Relaxed structures from a DFT study of an adlayer of Cp on Si-terminated Mo5Si3(110)

They can include metastable forms and reference structures, such as a clean host or a free molecule. Learned potentials proposed many of the starting structures, and made any amorphous part.

A slab (C20H20Mo30Si24), relaxed in rev-vdW-DF2 with the first 21 atoms held:
94
Lattice="10.0396 0 0 -0.743 10.012 0 0 0 25" pbc="T T F"
Si 9.141 0.834 6
Si 7.344 2.503 6
Si 5.547 4.172 6
Si 3.75 5.84 6
Si 1.953 7.509 6
Si 0.156 9.178 6
Mo 6.842 0.161 7.01
Mo 1.4 1.508 7.01
Mo 3.248 3.498 7.01
Mo 7.846 4.845 7.01
Mo -0.346 6.835 7.01
Mo 4.251 8.183 7.01
Si 4.121 0.834 7.129
Si 0.527 4.172 7.129
Si 6.973 7.509 7.129
Mo 8.93 2.409 8.058
Mo 5.758 2.597 8.058
Mo 5.335 5.746 8.058
Mo 2.164 5.935 8.058
Mo 1.741 9.083 8.058
Mo 8.61 9.272 8.058
Mo 5.019 0.018 9.383
Si 0.758 0.813 9.409
Si 7.475 0.85 9.401
Mo 3.228 1.662 9.421
Mo 1.416 3.349 9.433
Si 7.227 4.133 9.384
Si 3.884 4.189 9.38
Mo -0.358 4.997 9.4
Mo 7.862 6.694 9.406
Si 0.27 7.531 9.408
Si 3.602 7.509 9.371
Mo 6.095 8.327 9.405
Mo 8.978 2.412 10.815
Mo 5.736 2.6 10.82
Mo 5.382 5.771 10.765
Mo 2.151 5.914 10.762
Mo 1.748 9.112 10.808
Mo 8.569 9.246 10.839
Si 4.172 0.801 11.692
Mo 7.881 4.921 11.69
Mo 4.311 8.202 11.662
Mo 6.788 0.154 11.776
Mo 1.491 1.635 11.823
Mo 3.264 3.514 11.805
Si 0.478 4.242 11.756
Mo -0.364 6.814 11.808
Si 6.978 7.527 11.793
Si 3.79 5.898 12.712
Si 9.238 0.855 12.824
Si 7.42 2.652 12.789
Si 2.07 7.52 12.81
Si 0.233 9.328 12.779
Si 5.59 4.251 12.868
H 3.322 3.127 13.691
C 2.36 2.458 13.791
C 6.418 0.587 14.082
H 5.36 0.838 14.166
C 9.447 7.215 14.217
H 3.5 0.553 14.329
H 8.362 7.334 14.267
H 0.965 4.139 14.378
C 7.368 1.728 14.466
C 0.249 8.476 14.463
C 2.795 1.319 14.642
C 8.667 0.934 14.703
C 1.432 3.201 14.666
C 1.625 7.835 14.709
C 5.499 4.271 14.86
C 6.148 9.453 14.855
H 5.559 8.549 15.022
H 5.361 3.208 15.118
C 0.012 6.225 15.098
H 2.398 8.48 15.149
H 7.724 4.556 15.21
H 9.448 1.46 15.262
H 3.346 4.834 15.291
H -0.063 9.062 15.348
C 7.425 9.663 15.268
H 7.072 2.251 15.393
C 6.718 4.925 15.392
C 4.392 5.123 15.356
H 9.56 5.308 15.422
C 1.278 6.591 15.437
H 8.031 8.966 15.84
C 2.172 1.397 15.86
C 1.337 2.575 15.879
H 1.957 6.03 16.075
C 6.365 6.059 16.064
C 4.922 6.172 16.063
H 7.051 6.769 16.526
H 4.356 6.962 16.558
H 2.271 0.68 16.675
H 0.724 2.896 16.723

A slab (C20H20Mo30Si24), relaxed in rev-vdW-DF2 with the first 21 atoms held:
94
Lattice="10.0396 0 0 -0.743 10.012 0 0 0 25" pbc="T T F"
Si 9.141 0.834 6
Si 7.344 2.503 6
Si 5.547 4.172 6
Si 3.75 5.84 6
Si 1.953 7.509 6
Si 0.156 9.178 6
Mo 6.842 0.161 7.01
Mo 1.4 1.508 7.01
Mo 3.248 3.498 7.01
Mo 7.846 4.845 7.01
Mo -0.346 6.835 7.01
Mo 4.251 8.183 7.01
Si 4.121 0.834 7.129
Si 0.527 4.172 7.129
Si 6.973 7.509 7.129
Mo 8.93 2.409 8.058
Mo 5.758 2.597 8.058
Mo 5.335 5.746 8.058
Mo 2.164 5.935 8.058
Mo 1.741 9.083 8.058
Mo 8.61 9.272 8.058
Mo 5.01 0.013 9.392
Si 0.758 0.829 9.387
Si 7.476 0.876 9.384
Mo 3.228 1.657 9.436
Mo 1.418 3.348 9.439
Si 3.896 4.18 9.406
Si 7.205 4.162 9.404
Mo -0.365 4.984 9.393
Mo 7.852 6.683 9.395
Si 0.297 7.509 9.372
Si 3.63 7.489 9.402
Mo 6.083 8.331 9.39
Mo 8.954 2.442 10.833
Mo 5.728 2.583 10.823
Mo 5.352 5.775 10.829
Mo 2.145 5.896 10.814
Mo 1.768 9.086 10.754
Mo 8.573 9.258 10.759
Mo 6.806 0.12 11.682
Si 4.171 0.757 11.742
Si 0.436 4.234 11.749
Mo -0.413 6.829 11.668
Si 6.944 7.531 11.738
Mo 1.399 1.466 11.817
Mo 3.127 3.376 11.823
Mo 7.841 4.911 11.787
Mo 4.277 8.204 11.801
Si 0.134 9.117 12.709
Si 9.098 0.734 12.84
Si 7.338 2.431 12.837
Si 5.386 4.086 12.796
Si 3.676 5.688 12.786
Si 1.841 7.483 12.81
H 1.582 1.643 13.747
C 2.349 2.523 13.8
C 7.384 5.284 14.096
H 7.097 6.337 14.149
C 4.502 7.844 14.189
H 4.152 1.246 14.32
H 5.587 7.744 14.259
H 0.821 4.104 14.368
C 6.276 4.28 14.453
C 3.697 6.564 14.461
C 3.504 2.07 14.606
C 1.743 3.588 14.628
C 7.12 3.025 14.75
C 2.306 7.176 14.708
C 9.132 0.456 14.806
C 8.501 4.885 14.942
H 6.236 9.803 14.976
H 1.553 6.508 15.147
C 3.877 8.829 15.069
H 9.07 1.492 15.164
H 9.344 5.54 15.175
C 7.274 9.592 15.211
H 1.289 0.211 15.327
H 6.603 2.229 15.303
H 5.689 4.58 15.344
C -0.444 9.773 15.309
C 8.341 3.607 15.378
H 4.053 6.009 15.352
C 2.625 8.437 15.42
H 4.34 9.76 15.397
C 3.571 2.808 15.761
C 2.479 3.748 15.774
C 7.77 8.489 15.849
C 9.205 8.611 15.933
H 9.038 3.085 16.033
H 1.945 8.989 16.062
H 7.188 7.652 16.236
H -0.175 7.893 16.419
H 4.334 2.72 16.534
H 2.289 4.477 16.562

A slab (C25H25Mo30Si24), relaxed in rev-vdW-DF2 with the first 21 atoms held:
104
Lattice="10.0396 0 0 -0.743 10.012 0 0 0 25" pbc="T T F"
Si 9.141 0.834 6
Si 7.344 2.503 6
Si 5.547 4.172 6
Si 3.75 5.84 6
Si 1.953 7.509 6
Si 0.156 9.178 6
Mo 6.842 0.161 7.01
Mo 1.4 1.508 7.01
Mo 3.248 3.498 7.01
Mo 7.846 4.845 7.01
Mo -0.346 6.835 7.01
Mo 4.251 8.183 7.01
Si 4.121 0.834 7.129
Si 0.527 4.172 7.129
Si 6.973 7.509 7.129
Mo 8.93 2.409 8.058
Mo 5.758 2.597 8.058
Mo 5.335 5.746 8.058
Mo 2.164 5.935 8.058
Mo 1.741 9.083 8.058
Mo 8.61 9.272 8.058
Mo 5.004 0.017 9.396
Si 0.78 0.804 9.387
Si 7.467 0.849 9.37
Mo 3.23 1.663 9.425
Mo 1.427 3.348 9.409
Si 3.868 4.213 9.407
Si 7.204 4.168 9.379
Mo -0.371 4.998 9.413
Mo 7.866 6.693 9.431
Si 0.293 7.517 9.405
Si 3.632 7.49 9.413
Mo 6.077 8.327 9.383
Mo 8.947 2.405 10.759
Mo 5.695 2.61 10.761
Mo 5.37 5.762 10.833
Mo 2.138 5.935 10.831
Mo 1.747 9.116 10.777
Mo 8.602 9.243 10.793
Mo 6.844 0.175 11.686
Si 0.517 4.171 11.687
Si 6.886 7.586 11.727
Si 4.194 0.775 11.751
Mo 1.389 1.541 11.812
Mo 3.211 3.412 11.824
Mo 7.846 4.851 11.793
Mo -0.443 6.763 11.832
Mo 4.26 8.222 11.805
Si 7.319 2.465 12.675
Si 0.148 9.175 12.745
Si 3.721 5.734 12.785
Si 1.841 7.521 12.825
Si 9.154 0.804 12.91
Si 5.544 4.128 12.901
H 1.294 2.032 13.668
H 7.578 5.425 13.683
C 2.367 2.519 13.773
C 8.648 5.855 13.8
H 3.445 0.614 14.305
H 5.602 7.769 14.317
C 4.515 7.866 14.261
H 7.912 7.962 14.32
H 9.579 3.906 14.444
H 1.541 4.55 14.363
C 3.691 6.596 14.473
C 3.144 1.604 14.627
C 8.504 7.095 14.606
C 2.112 3.68 14.656
C 9.4 4.952 14.676
C 2.303 7.207 14.693
C 8.969 0.95 14.849
H 8.6 2.003 14.881
C 5.59 4.054 14.854
H 6.222 9.893 14.902
H 5.903 1.811 15.02
H 4.504 4.03 15.067
H 1.537 6.55 15.116
C 3.871 8.838 15.135
C 7.901 0.081 15.416
C 6.194 2.796 15.367
H 3.988 6.032 15.374
C 2.593 8.458 15.419
H 4.332 9.764 15.479
H 6.038 6.176 15.62
C 6.207 5.107 15.712
H 0.961 1.415 15.797
C -0.331 5.596 15.844
C 9.167 6.925 15.797
C 0.024 0.869 15.852
C 3.289 2.141 15.876
C 2.665 3.445 15.89
H 1.851 9.027 15.981
C 6.99 3.083 16.442
H 9.279 7.676 16.573
C 7.558 9.621 16.624
H 3.811 1.689 16.719
H 2.663 4.135 16.734
C 6.984 4.51 16.659
H 0.224 5.167 16.679
C 9.638 0.114 16.902
H 7.526 2.353 17.05
H 6.986 8.96 17.276
H 7.518 5.024 17.455
H -0.582 9.938 17.818

A slab (C25H25Mo30Si24), relaxed in rev-vdW-DF2 with the first 21 atoms held:
104
Lattice="10.0396 0 0 -0.743 10.012 0 0 0 25" pbc="T T F"
Si 9.141 0.834 6
Si 7.344 2.503 6
Si 5.547 4.172 6
Si 3.75 5.84 6
Si 1.953 7.509 6
Si 0.156 9.178 6
Mo 6.842 0.161 7.01
Mo 1.4 1.508 7.01
Mo 3.248 3.498 7.01
Mo 7.846 4.845 7.01
Mo -0.346 6.835 7.01
Mo 4.251 8.183 7.01
Si 4.121 0.834 7.129
Si 0.527 4.172 7.129
Si 6.973 7.509 7.129
Mo 8.93 2.409 8.058
Mo 5.758 2.597 8.058
Mo 5.335 5.746 8.058
Mo 2.164 5.935 8.058
Mo 1.741 9.083 8.058
Mo 8.61 9.272 8.058
Mo 5.028 0.017 9.411
Si 0.748 0.816 9.385
Si 7.497 0.854 9.386
Mo 3.215 1.657 9.416
Mo 1.417 3.351 9.423
Si 7.236 4.142 9.415
Si 3.882 4.177 9.392
Mo -0.365 4.995 9.394
Mo 7.858 6.679 9.393
Si 0.262 7.53 9.409
Si 3.627 7.5 9.387
Mo 6.084 8.332 9.427
Mo 2.159 5.909 10.746
Mo 8.964 2.418 10.83
Mo 5.711 2.591 10.817
Mo 5.343 5.77 10.761
Mo 1.793 9.088 10.79
Mo 8.576 9.251 10.817
Si 4.115 0.835 11.705
Si 0.424 4.269 11.727
Si 7.076 7.414 11.731
Mo 6.834 0.085 11.771
Mo 1.368 1.597 11.781
Mo 3.155 3.447 11.817
Mo 7.822 4.864 11.822
Mo -0.302 6.837 11.815
Mo 4.326 8.23 11.807
Si 3.74 5.833 12.704
Si 0.239 9.304 12.73
Si 7.308 2.407 12.755
Si 5.425 4.173 12.817
Si 2.063 7.504 12.804
Si 9.114 0.755 12.949
H 1.13 2.099 13.643
H 6.401 9.458 13.597
C 2.192 2.58 13.779
C 5.302 9.146 13.799
H 1.393 4.675 14.201
H 5.892 6.985 14.181
C 7.963 4.524 14.301
H 9.051 4.453 14.336
H 8.576 7.377 14.337
C -0.38 7.319 14.384
H 3.119 0.66 14.504
C 7.201 3.211 14.47
C 5.39 7.872 14.548
C 0.417 8.616 14.458
H 5.338 1.134 14.569
C 1.95 3.817 14.565
C 2.875 1.691 14.727
C 5.786 3.748 14.686
C 1.814 8.033 14.671
C 5.49 0.08 14.772
C 8.89 0.665 14.932
H 7.852 1.048 14.947
H 2.616 8.721 14.945
H 5.019 3.046 15.026
C 7.29 5.392 15.271
C 0.278 6.454 15.345
H 0.156 9.253 15.316
H 7.524 2.696 15.391
H 0.027 2.563 15.465
C 6.035 4.929 15.524
C 1.557 6.893 15.552
H 7.335 8.627 15.558
H 7.712 6.287 15.721
C 9.735 1.57 15.762
C 2.489 3.657 15.819
H -0.156 5.574 15.814
C 4.885 8.066 15.814
C 7.971 9.47 15.805
C 3.046 2.336 15.922
C 4.508 9.443 15.957
H 5.286 5.381 16.169
H 2.315 6.433 16.182
H 2.488 4.395 16.618
H 4.809 7.319 16.601
H 3.518 1.924 16.814
H 4.096 9.888 16.863
C 9.963 0.985 16.969
C 8.561 9.703 17.005
H 0.492 1.424 17.788
H 8.535 9.034 17.865

A slab (C30H30Mo30Si24), relaxed in rev-vdW-DF2 with the first 21 atoms held:
114
Lattice="10.0396 0 0 -0.743 10.012 0 0 0 25" pbc="T T F"
Si 9.141 0.834 6
Si 7.344 2.503 6
Si 5.547 4.172 6
Si 3.75 5.84 6
Si 1.953 7.509 6
Si 0.156 9.178 6
Mo 6.842 0.161 7.01
Mo 1.4 1.508 7.01
Mo 3.248 3.498 7.01
Mo 7.846 4.845 7.01
Mo -0.346 6.835 7.01
Mo 4.251 8.183 7.01
Si 4.121 0.834 7.129
Si 0.527 4.172 7.129
Si 6.973 7.509 7.129
Mo 8.93 2.409 8.058
Mo 5.758 2.597 8.058
Mo 5.335 5.746 8.058
Mo 2.164 5.935 8.058
Mo 1.741 9.083 8.058
Mo 8.61 9.272 8.058
Mo 5.015 0.011 9.4
Si 0.741 0.84 9.389
Si 7.489 0.827 9.408
Mo 3.234 1.676 9.404
Mo 1.421 3.349 9.4
Si 3.894 4.165 9.408
Si 7.187 4.177 9.389
Mo -0.36 5.013 9.404
Mo 7.866 6.686 9.4
Si 0.3 7.502 9.408
Si 3.593 7.514 9.389
Mo 6.085 8.35 9.404
Mo 8.926 2.42 10.762
Mo 5.764 2.576 10.826
Mo 5.332 5.758 10.762
Mo 2.169 5.913 10.826
Mo 1.738 9.095 10.762
Mo 8.615 9.251 10.826
Si 4.123 0.835 11.671
Si 0.528 4.172 11.671
Si 6.974 7.51 11.671
Mo 1.441 1.508 11.804
Mo 7.886 4.845 11.804
Mo 4.292 8.182 11.804
Mo 6.795 0.136 11.854
Mo 3.201 3.473 11.854
Mo -0.393 6.811 11.854
Si 9.132 0.875 12.72
Si 5.538 4.212 12.72
Si 1.944 7.55 12.72
Si 7.341 2.55 12.983
Si 3.747 5.887 12.983
Si 0.153 9.225 12.984
H 1.977 1.371 13.652
H 8.423 4.708 13.652
H 4.828 8.045 13.652
C 2.306 2.505 13.758
C 8.752 5.841 13.758
C 5.158 9.179 13.758
H 0.27 3.333 14.195
H 6.715 6.67 14.196
H 3.121 10.008 14.195
H 4.392 1.947 14.426
H 0.798 5.284 14.426
H 7.243 8.621 14.426
C 1.266 3.142 14.572
C 7.712 6.479 14.572
C 4.118 9.817 14.571
C 3.444 2.389 14.692
C -0.15 5.726 14.692
C 6.295 9.063 14.692
C 7.27 2.479 14.94
C 3.674 5.816 14.94
C 0.081 9.155 14.94
H 6.983 1.41 15.032
H 3.387 4.748 15.032
H -0.206 8.086 15.032
H 8.854 0.057 15.469
H 9.452 2.15 15.458
H 5.26 3.394 15.468
H 5.857 5.486 15.458
H 1.666 6.733 15.468
H 2.263 8.825 15.459
C 8.526 2.635 15.713
C 6.296 3.264 15.732
C 4.931 5.971 15.713
C 2.701 6.602 15.732
C 1.338 9.31 15.713
C 9.147 9.939 15.732
C 1.714 3.333 15.847
C 8.159 6.67 15.847
C 4.565 10.008 15.847
C 3.073 2.872 15.92
C 9.519 6.21 15.921
C 5.924 9.548 15.92
H 4.749 0.451 16.663
H 1.155 3.787 16.664
H 7.601 7.125 16.664
C 1.839 0.007 16.848
H 3.708 2.94 16.803
C 8.284 3.345 16.848
H 0.115 6.278 16.803
C 4.69 6.682 16.847
H 6.559 9.615 16.803
C 0.451 0.399 16.86
C 6.896 3.736 16.86
C 3.302 7.075 16.859
H 2.563 0.227 17.633
H -0.038 0.984 17.639
H 9.008 3.565 17.632
H 6.407 4.321 17.639
H 5.415 6.902 17.631
H 2.814 7.661 17.638

A slab (C30H30Mo30Si24), relaxed in rev-vdW-DF2 with the first 21 atoms held:
114
Lattice="10.0396 0 0 -0.743 10.012 0 0 0 25" pbc="T T F"
Si 9.141 0.834 6
Si 7.344 2.503 6
Si 5.547 4.172 6
Si 3.75 5.84 6
Si 1.953 7.509 6
Si 0.156 9.178 6
Mo 6.842 0.161 7.01
Mo 1.4 1.508 7.01
Mo 3.248 3.498 7.01
Mo 7.846 4.845 7.01
Mo -0.346 6.835 7.01
Mo 4.251 8.183 7.01
Si 4.121 0.834 7.129
Si 0.527 4.172 7.129
Si 6.973 7.509 7.129
Mo 8.93 2.409 8.058
Mo 5.758 2.597 8.058
Mo 5.335 5.746 8.058
Mo 2.164 5.935 8.058
Mo 1.741 9.083 8.058
Mo 8.61 9.272 8.058
Mo 5.017 0.011 9.407
Si 0.745 0.833 9.377
Si 7.484 0.826 9.405
Mo 3.235 1.67 9.409
Mo 1.424 3.347 9.393
Si 3.897 4.16 9.42
Si 7.179 4.18 9.387
Mo -0.358 5.013 9.396
Mo 7.866 6.684 9.398
Si 0.305 7.503 9.405
Si 3.601 7.517 9.394
Mo 6.087 8.349 9.406
Mo 8.931 2.418 10.744
Mo 5.762 2.573 10.834
Mo 5.318 5.771 10.775
Mo 2.182 5.916 10.809
Mo 1.755 9.088 10.769
Mo 8.614 9.25 10.817
Si 4.13 0.831 11.683
Si 0.538 4.172 11.661
Si 6.98 7.502 11.674
Mo 1.444 1.522 11.772
Mo 7.897 4.831 11.79
Mo -0.395 6.799 11.834
Mo 4.298 8.179 11.826
Mo 6.798 0.136 11.854
Mo 3.203 3.504 11.889
Si 9.145 0.881 12.701
Si 5.551 4.225 12.717
Si 1.943 7.518 12.718
Si 0.173 9.229 12.927
Si 7.37 2.541 12.968
Si 3.72 5.875 13.101
H 1.95 1.327 13.583
H 8.463 4.647 13.636
C 2.259 2.474 13.724
C 8.763 5.781 13.746
H 4.91 8.037 13.676
C 5.21 9.164 13.793
H 0.201 3.231 14.232
H 4.325 1.826 14.347
H 0.859 5.312 14.288
H 6.709 6.464 14.266
H 7.372 8.69 14.321
H 3.15 9.825 14.423
C 1.198 3.008 14.591
C -0.08 5.739 14.608
C 7.738 6.386 14.595
C 6.436 9.137 14.629
C 3.385 2.259 14.655
C 4.199 9.748 14.683
C 7.227 2.571 14.926
H -0.502 8.167 14.892
C 0.088 9.108 14.862
H 6.958 1.505 15.074
C 3.865 5.869 15.112
H 5.122 3.344 15.18
H 4.338 4.872 15.169
H 2.088 8.119 15.351
H 9.15 0.438 15.464
C 6.15 3.409 15.497
H 5.724 7.144 15.55
C 1.327 8.838 15.638
C 0.088 0.049 15.717
H 9.337 2.372 15.754
C 8.376 2.855 15.824
H 1.832 5.145 15.82
C -0.402 6.252 15.84
C 8.256 6.65 15.832
C 5.492 0.007 15.902
C 3.003 2.601 15.923
C 1.633 3.033 15.883
C 4.759 6.792 15.87
C 6.139 9.651 15.869
C 2.685 5.762 16.022
C 6.602 4.062 16.608
H 0.277 6.407 16.674
H 7.728 7.096 16.675
H 6.838 9.764 16.697
H 4.971 0.434 16.758
H 3.631 2.577 16.813
H 1.053 3.343 16.752
C 7.984 3.708 16.813
C 1.27 9.512 16.818
C 0.774 0.248 16.874
C 4.21 7.085 17.077
H 6.01 4.721 17.242
C 2.925 6.431 17.178
H 8.605 4.049 17.641
H 2.015 9.463 17.613
H 0.448 0.866 17.712
H 4.672 7.705 17.845
H 2.26 6.472 18.041

A slab (C30H30Mo30Si24), relaxed in rev-vdW-DF2 with the first 21 atoms held:
114
Lattice="10.0396 0 0 -0.743 10.012 0 0 0 25" pbc="T T F"
Si 9.141 0.834 6
Si 7.344 2.503 6
Si 5.547 4.172 6
Si 3.75 5.84 6
Si 1.953 7.509 6
Si 0.156 9.178 6
Mo 6.842 0.161 7.01
Mo 1.4 1.508 7.01
Mo 3.248 3.498 7.01
Mo 7.846 4.845 7.01
Mo -0.346 6.835 7.01
Mo 4.251 8.183 7.01
Si 4.121 0.834 7.129
Si 0.527 4.172 7.129
Si 6.973 7.509 7.129
Mo 8.93 2.409 8.058
Mo 5.758 2.597 8.058
Mo 5.335 5.746 8.058
Mo 2.164 5.935 8.058
Mo 1.741 9.083 8.058
Mo 8.61 9.272 8.058
Mo 5.009 -0.001 9.404
Si 0.771 0.826 9.393
Si 7.491 0.811 9.423
Mo 3.238 1.67 9.416
Mo 1.422 3.347 9.413
Si 3.87 4.177 9.382
Si 7.205 4.169 9.366
Mo -0.354 5.018 9.411
Mo 7.884 6.697 9.385
Si 0.327 7.518 9.431
Si 3.572 7.514 9.381
Mo 6.082 8.343 9.404
Mo 5.368 5.732 10.697
Mo 8.942 2.424 10.764
Mo 5.772 2.56 10.797
Mo 8.634 9.268 10.81
Mo 2.155 5.934 10.865
Mo 1.731 9.132 10.862
Si 4.154 0.811 11.683
Si 0.534 4.196 11.69
Mo 7.904 4.908 11.748
Si 6.976 7.521 11.655
Mo 1.444 1.537 11.824
Mo 3.222 3.439 11.795
Mo 4.314 8.145 11.755
Mo 6.816 0.134 11.929
Mo -0.416 6.87 11.877
Si 9.143 0.876 12.711
Si 5.572 4.192 12.67
Si 3.83 5.787 12.8
Si 7.41 2.621 12.899
Si 1.952 7.543 12.862
Si 0.09 9.232 13.068
H 4.876 7.814 13.548
H 8.355 4.721 13.595
H 2.082 1.416 13.674
C 2.438 2.524 13.784
C 8.612 5.861 13.768
C 4.95 8.971 13.762
H 7.106 8.672 14.116
H 4.608 2.015 14.287
H 6.485 6.484 14.276
C 6.218 9.259 14.336
H 3.085 9.992 14.301
H 0.416 3.28 14.418
H 0.654 5.302 14.436
C 3.675 2.465 14.612
C 3.386 5.972 14.645
C 7.507 6.358 14.62
C 1.461 3.154 14.678
C -0.308 5.707 14.72
C 2.484 7.221 14.7
C 7.466 2.627 14.833
H 2.791 5.067 14.819
C 3.901 9.431 14.775
H 6.862 1.693 14.89
C 0.139 9.296 15.072
H 0.599 8.297 15.2
H 9.47 1.644 15.308
H 1.585 6.937 15.266
H 5.718 3.906 15.435
H 2.649 0.673 15.585
C 8.681 2.317 15.625
C 3.256 8.246 15.553
C 6.012 9.958 15.595
C 6.683 3.509 15.722
C 4.366 6.18 15.745
H 8.139 8.505 15.662
C 5.435 0.148 15.803
C 3.408 2.999 15.849
C 1.704 0.239 15.878
C 2.031 3.412 15.893
C 7.934 6.429 15.915
C 8.96 9.148 15.92
C 9.324 6.064 15.976
H 5.045 5.412 16.103
H 7.554 0.25 16.264
C 4.268 7.401 16.28
H 2.57 8.727 16.268
H 4.987 0.636 16.669
H 4.122 3.104 16.665
H 1.53 3.863 16.75
H 7.324 6.716 16.772
C 8.563 2.888 16.857
C 7.312 3.61 16.925
H -0.101 6.068 16.878
C 1.101 0.473 17.073
H 4.855 7.769 17.122
C 9.136 9.782 17.106
H 9.28 2.789 17.672
H 6.948 4.154 17.798
H 1.502 1.1 17.869
H 8.436 9.778 17.942

A slab (C30H30Mo30Si24), relaxed in rev-vdW-DF2 with the first 21 atoms held:
114
Lattice="10.0396 0 0 -0.743 10.012 0 0 0 25" pbc="T T F"
Si 9.141 0.834 6
Si 7.344 2.503 6
Si 5.547 4.172 6
Si 3.75 5.84 6
Si 1.953 7.509 6
Si 0.156 9.178 6
Mo 6.842 0.161 7.01
Mo 1.4 1.508 7.01
Mo 3.248 3.498 7.01
Mo 7.846 4.845 7.01
Mo -0.346 6.835 7.01
Mo 4.251 8.183 7.01
Si 4.121 0.834 7.129
Si 0.527 4.172 7.129
Si 6.973 7.509 7.129
Mo 8.93 2.409 8.058
Mo 5.758 2.597 8.058
Mo 5.335 5.746 8.058
Mo 2.164 5.935 8.058
Mo 1.741 9.083 8.058
Mo 8.61 9.272 8.058
Mo 5.021 0.007 9.405
Si 0.749 0.829 9.371
Si 7.495 0.824 9.4
Mo 3.237 1.667 9.408
Mo 1.425 3.342 9.393
Si 3.897 4.163 9.416
Si 7.188 4.18 9.385
Mo -0.355 5.008 9.399
Mo 7.874 6.683 9.398
Si 0.312 7.503 9.418
Si 3.598 7.52 9.396
Mo 6.094 8.346 9.403
Mo 8.937 2.409 10.759
Mo 5.772 2.567 10.812
Mo 5.324 5.777 10.777
Mo 2.177 5.92 10.809
Mo 1.752 9.096 10.8
Mo 8.627 9.26 10.806
Si 4.144 0.831 11.68
Mo 1.445 1.525 11.746
Si 0.539 4.166 11.662
Si 6.999 7.499 11.667
Mo 6.822 0.139 11.835
Mo 7.899 4.829 11.795
Mo 4.322 8.198 11.816
Mo 3.208 3.513 11.883
Mo -0.383 6.812 11.868
Si 9.17 0.855 12.733
Si 5.558 4.198 12.694
Si 1.972 7.514 12.73
Si 7.366 2.521 12.955
Si 3.761 5.896 13.047
Si 0.172 9.136 13.021
H 2.068 1.33 13.476
H 5.028 8.024 13.647
C 2.304 2.476 13.727
H 8.431 4.665 13.662
C 8.785 5.782 13.734
C 5.299 9.149 13.796
H 0.216 3.156 14.244
H 0.889 5.202 14.201
H 7.491 8.737 14.297
H 4.35 1.764 14.361
H 6.788 6.568 14.375
C -0.008 5.712 14.525
H 3.236 9.722 14.459
C 1.189 2.857 14.614
C 7.835 6.45 14.629
C 6.543 9.155 14.611
C 3.383 2.127 14.683
C 4.287 9.682 14.712
H 1.911 0.334 14.844
C 7.154 2.558 14.908
C 0.537 9.432 14.944
H 4.784 5.082 14.992
C 4.027 5.895 15.014
H 6.864 1.502 15.056
H 5.054 3.342 15.249
H 9.379 0.449 15.515
C 6.106 3.43 15.485
H 2.185 4.683 15.548
H 2.334 8.128 15.543
H 5.606 7.433 15.643
H 9.267 2.315 15.685
C 8.328 2.837 15.765
C -0.241 6.266 15.761
C 8.446 6.733 15.82
C 1.422 8.633 15.848
C 1.556 2.689 15.919
C 2.917 5.403 15.871
C 4.697 6.902 15.885
C 6.25 9.652 15.86
C -0.554 9.883 15.851
C 4.848 9.964 15.925
C 2.932 2.268 15.966
C 6.615 4.119 16.553
H 0.482 6.314 16.565
C 7.996 3.747 16.726
H 7.981 7.217 16.678
H 6.958 9.788 16.675
H 5.067 0.33 16.802
H 0.94 2.882 16.797
H 3.514 2.12 16.875
C 3.002 5.97 17.102
C 4.114 6.894 17.114
C 0.986 8.784 17.13
C -0.251 9.532 17.13
H 6.056 4.806 17.188
H 8.653 4.111 17.514
H 2.343 5.761 17.947
H 4.448 7.479 17.972
H 1.481 8.382 18.014
H 9.205 9.786 18.017
